Relaxed point defects in HfTiC2 (R-3m)

Each is one defect in a periodic cell, named by the atoms that it adds and removes. Nearby atoms may have rearranged, and its site needn't be the most stable one. Unless it was free, the lattice is the bulk crystal's, which may come from another functional.

One interstitial C atom (C33Hf16Ti16), relaxed in r2SCAN with the lattice free:
65
Lattice="6.4271 3.6663 5.1626 -6.4271 3.6663 5.1626 -12.8541 -7.3792 5.1958" pbc="T T T"
C -1.664 0.929 1.343
Ti -1.994 -0.934 2.597
C -3.284 -0.003 3.861
Hf -11.224 -4.624 5.195
Hf -9.613 -1.879 5.213
Hf -6.426 -1.86 5.197
Hf -4.801 0.903 5.179
Hf -1.623 0.895 5.178
Hf 0.002 3.658 5.16
C -12.853 -3.712 6.541
C -11.254 -0.959 6.522
C -3.14 1.8 6.495
C 0.002 1.795 6.497
C 3.143 1.8 6.495
C -4.76 4.596 6.506
C -1.582 4.584 6.516
C 1.585 4.584 6.516
C -9.621 -3.71 6.551
C -8.02 -0.938 6.556
C -4.831 -0.938 6.556
C -6.426 1.908 6.667
Ti -12.853 -5.476 7.746
Ti -9.613 -5.522 7.766
Ti -14.458 -2.782 7.776
Ti -11.247 -2.782 7.776
Ti -8.031 -2.799 7.776
Ti -9.665 -0.059 7.786
Ti -6.426 -0.105 7.807
Ti -3.186 -0.059 7.786
Ti -12.853 -0.04 7.762
C -6.426 2.731 7.76
Ti -4.43 2.732 7.759
Ti -1.539 2.732 7.76
Ti 1.542 2.732 7.76
Ti 0.001 5.504 7.757
C -6.426 3.556 8.853
C -14.447 -4.643 8.997
C -11.258 -4.643 8.997
C -8.024 -4.622 9.031
C -12.853 -1.876 8.998
C -9.657 -1.871 9.001
C -6.426 -1.869 9.012
C -11.269 0.88 9.004
C -8.091 0.868 9.014
C -4.76 0.868 9.014
C -1.582 0.88 9.004
C -3.14 3.664 9.024
C 0.001 3.669 9.022
Hf -16.04 -3.703 10.339
Hf -9.665 -3.703 10.339
Hf -4.801 4.561 10.34
Hf -1.624 4.569 10.342
Hf -6.426 -3.671 10.36
Hf -14.444 -0.958 10.358
Hf -11.261 -0.958 10.358
Hf -8.054 -0.958 10.358
Hf -9.665 1.788 10.376
Hf -6.426 1.756 10.355
C -12.853 -0.039 11.717
C -9.657 -0.044 11.714
C -8.025 2.707 11.684
Ti -9.665 -1.856 12.929
Ti -11.247 0.867 12.939
C -11.254 -0.956 14.193
C -9.622 1.795 14.164
